Relaxed structures: I4/mmm In(101) on P63/mmc Ti3AlC2(0001)

12 cells of In(101) on 13 of Ti3AlC2(0001), with [1-3-1] along [7-5-20]; the film is strained by −3.5% and −4.1% in the plane and +5.9% along its normal. The learned potential PET-MAD placed the film on the substrate, for up to three pairs of terminations. DFT then relaxed up to 6 Å on each side of the interface, with the rest of the substrate held and the rest of the film rigid, and the same atoms of each slab alone.

The interface (Al26C52In60Ti78), relaxed in r2SCAN+rVV10:
216
Lattice="-3.0669 10.6242 0 -7.6674 -7.9681 0 0 0 43.2" pbc="T T F"
Al -6.13 -5.314 6.668
Al -7.664 -2.658 6.668
Al -4.597 -2.658 6.668
Al -9.197 -0.002 6.668
Al -6.13 -0.002 6.668
Al -3.063 -0.002 6.668
Al -10.731 2.655 6.668
Al -7.664 2.655 6.668
Al -4.597 2.655 6.668
Al -1.53 2.655 6.668
Al -6.13 5.311 6.668
Al -3.063 5.311 6.668
Al -4.597 7.967 6.668
Ti -7.669 -6.198 8.907
Ti -6.135 -3.542 8.907
Ti -7.669 -0.886 8.907
Ti -4.602 -0.886 8.907
Ti -1.535 -0.886 8.907
Ti -9.202 1.77 8.907
Ti -6.135 1.77 8.907
Ti -3.068 1.77 8.907
Ti -7.669 4.426 8.907
Ti -4.602 4.426 8.907
Ti -1.535 4.426 8.907
Ti -6.135 7.082 8.907
Ti -3.068 7.082 8.907
C -7.668 -4.428 9.995
C -4.601 -4.428 9.995
C -9.202 -1.772 9.995
C -6.135 -1.772 9.995
C -3.068 -1.772 9.995
C -7.668 0.884 9.995
C -4.601 0.884 9.995
C -1.534 0.884 9.995
C -9.202 3.54 9.995
C -6.135 3.54 9.995
C -3.068 3.54 9.995
C -4.601 6.196 9.995
C -3.068 8.852 9.995
Ti -6.136 -5.312 11.276
Ti -7.669 -2.656 11.276
Ti -4.602 -2.656 11.276
Ti -9.203 0 11.276
Ti -6.136 0 11.276
Ti -3.069 0 11.276
Ti -0.002 0 11.276
Ti -7.669 2.656 11.276
Ti -4.602 2.656 11.276
Ti -1.535 2.656 11.276
Ti -6.136 5.312 11.276
Ti -3.069 5.312 11.276
Ti -4.602 7.968 11.276
C -7.667 -6.197 12.565
C -6.134 -3.541 12.565
C -7.667 -0.885 12.565
C -4.6 -0.885 12.565
C -1.534 -0.885 12.565
C -9.201 1.771 12.565
C -6.134 1.771 12.565
C -3.067 1.771 12.565
C -7.667 4.427 12.565
C -4.6 4.427 12.565
C -1.534 4.427 12.565
C -6.134 7.083 12.565
C -3.067 7.083 12.565
Ti -7.667 -4.427 13.643
Ti -4.6 -4.427 13.643
Ti -9.201 -1.771 13.643
Ti -6.134 -1.771 13.643
Ti -3.067 -1.771 13.643
Ti -7.667 0.885 13.643
Ti -4.6 0.885 13.643
Ti -1.534 0.885 13.643
Ti -9.201 3.541 13.643
Ti -6.134 3.541 13.643
Ti -3.067 3.541 13.643
Ti -4.6 6.198 13.643
Ti -3.067 8.854 13.643
Al -6.134 -5.312 15.924
Al -7.667 -2.656 15.924
Al -4.6 -2.656 15.924
Al -9.201 0 15.924
Al -6.134 0 15.924
Al -3.067 0 15.924
Al 0 0 15.924
Al -7.667 2.656 15.924
Al -4.6 2.656 15.924
Al -1.534 2.656 15.924
Al -6.134 5.312 15.924
Al -3.067 5.312 15.924
Al -4.6 7.968 15.924
Ti -7.667 -4.427 18.204
Ti -4.6 -4.427 18.204
Ti -9.201 -1.771 18.204
Ti -6.134 -1.771 18.204
Ti -3.067 -1.771 18.204
Ti -7.667 0.885 18.204
Ti -4.6 0.885 18.204
Ti -1.534 0.885 18.204
Ti -9.201 3.541 18.204
Ti -6.134 3.541 18.204
Ti -3.067 3.541 18.204
Ti -4.6 6.198 18.204
Ti -3.067 8.854 18.204
C -7.667 -6.195 19.277
C -6.133 -3.54 19.279
C -7.668 -0.883 19.28
C -4.601 -0.885 19.279
C -1.534 -0.885 19.279
C -9.2 1.773 19.28
C -6.134 1.772 19.28
C -3.068 1.772 19.277
C -7.667 4.429 19.28
C -4.602 4.429 19.279
C -1.534 4.429 19.277
C -6.135 7.084 19.28
C -3.067 7.084 19.28
Ti -6.13 -5.308 20.561
Ti -7.661 -2.652 20.562
Ti -4.6 -2.654 20.566
Ti -9.2 0.003 20.563
Ti -6.135 0.002 20.563
Ti -3.067 -0.003 20.56
Ti -7.666 2.657 20.564
Ti -4.604 2.66 20.561
Ti -1.533 2.658 20.558
Ti -6.132 5.314 20.566
Ti -3.07 5.317 20.561
Ti -4.6 7.971 20.565
Ti -3.068 10.62 20.56
C -7.664 -4.426 21.859
C -4.598 -4.425 21.871
C -9.199 -1.774 21.868
C -6.132 -1.77 21.868
C -3.068 -1.77 21.867
C -7.666 0.888 21.867
C -4.593 0.892 21.864
C -1.534 0.887 21.856
C -9.204 3.545 21.863
C -6.132 3.543 21.87
C -3.064 3.545 21.859
C -4.598 6.199 21.87
C -3.067 8.854 21.869
Ti -7.662 -6.2 22.894
Ti -6.136 -3.538 22.927
Ti -7.664 -0.876 22.921
Ti -4.601 -0.878 22.917
Ti -1.538 -0.875 22.924
Ti -9.202 1.774 22.919
Ti -6.134 1.775 22.921
Ti -3.071 1.775 22.898
Ti -7.666 4.431 22.919
Ti -4.594 4.429 22.927
Ti -1.529 4.438 22.896
Ti -6.131 7.088 22.921
Ti -3.066 7.088 22.92
In -6.272 -5.32 25.322
In -7.72 -2.745 25.347
In -4.576 -2.605 25.343
In -9.211 0.016 25.342
In -6.161 -0.025 25.341
In -3.039 0.102 25.316
In -0.088 0.103 25.319
In -7.675 2.649 25.328
In -4.511 2.65 25.336
In -2.992 5.189 25.326
In -6.182 5.304 25.354
In -4.571 7.934 25.358
In -7.468 -5.909 28.072
In -3.53 -1.84 28.149
In -2.848 1.286 28.08
In -1.956 4.354 28.056
In -4.331 6.511 28.142
In -6.62 -2.759 28.198
In -5.096 3.465 28.219
In -7.46 5.676 28.172
In -3.584 9.625 28.156
In -8.946 -0.517 28.272
In -5.883 0.331 28.274
In -8.164 2.575 28.276
In -6.274 -4.55 31.051
In -8.574 -2.336 31.051
In -5.507 -1.451 31.051
In -2.44 -0.566 31.051
In -7.807 0.762 31.051
In -4.74 1.648 31.051
In -1.673 2.533 31.051
In -10.108 2.976 31.051
In -7.041 3.861 31.051
In -3.974 4.746 31.051
In -6.274 6.96 31.051
In -3.207 7.845 31.051
In -8.072 -4.127 33.861
In -5.005 -3.242 33.861
In -7.306 -1.029 33.861
In -4.239 -0.143 33.861
In -1.172 0.742 33.861
In -9.606 1.185 33.861
In -6.539 2.07 33.861
In -3.472 2.955 33.861
In -8.839 4.283 33.861
In -5.772 5.169 33.861
In -2.705 6.054 33.861
In -5.005 8.268 33.861
In -7.584 -5.918 36.677
In -6.817 -2.819 36.677
In -3.75 -1.934 36.677
In -9.118 -0.606 36.677
In -6.051 0.28 36.677
In -2.984 1.165 36.677
In -8.351 2.493 36.677
In -5.284 3.378 36.677
In -2.217 4.264 36.677
In -7.584 5.592 36.677
In -4.517 6.477 36.677
In -3.75 9.576 36.677

The strained slab of I4/mmm In(101) alone (In60), relaxed in r2SCAN+rVV10:
60
Lattice="-3.0669 10.6242 0 -7.6674 -7.9681 0 0 0 25.6" pbc="T T F"
In -7.997 -4.102 7.176
In -4.93 -3.217 7.176
In -7.23 -1.003 7.176
In -4.163 -0.118 7.176
In -1.096 0.767 7.176
In -9.53 1.21 7.176
In -6.463 2.095 7.176
In -3.396 2.981 7.176
In -8.764 4.309 7.176
In -5.697 5.194 7.176
In -2.63 6.079 7.176
In -4.93 8.293 7.176
In -7.504 -5.894 9.993
In -6.737 -2.795 9.993
In -3.67 -1.91 9.993
In -9.038 -0.582 9.993
In -5.971 0.303 9.993
In -2.904 1.189 9.993
In -8.271 2.517 9.993
In -5.204 3.402 9.993
In -2.137 4.287 9.993
In -7.504 5.615 9.993
In -4.437 6.501 9.993
In -3.671 9.599 9.993
In -6.245 -4.581 12.798
In -8.546 -2.367 12.798
In -5.478 -1.482 12.798
In -2.412 -0.597 12.798
In -7.779 0.731 12.798
In -4.712 1.617 12.798
In -1.645 2.502 12.798
In -10.079 2.945 12.798
In -7.012 3.83 12.798
In -3.945 4.715 12.798
In -6.245 6.929 12.798
In -3.178 7.814 12.798
In -8.044 -4.158 15.608
In -4.977 -3.273 15.608
In -7.277 -1.06 15.608
In -4.21 -0.174 15.608
In -1.143 0.711 15.608
In -9.577 1.154 15.608
In -6.51 2.039 15.608
In -3.443 2.924 15.608
In -8.81 4.252 15.608
In -5.744 5.138 15.608
In -2.676 6.023 15.608
In -4.977 8.237 15.608
In -7.556 -5.949 18.424
In -6.789 -2.85 18.424
In -3.722 -1.965 18.424
In -9.089 -0.637 18.424
In -6.022 0.249 18.424
In -2.955 1.134 18.424
In -8.322 2.462 18.424
In -5.255 3.347 18.424
In -2.188 4.233 18.424
In -7.556 5.561 18.424
In -4.489 6.446 18.424
In -3.722 9.545 18.424
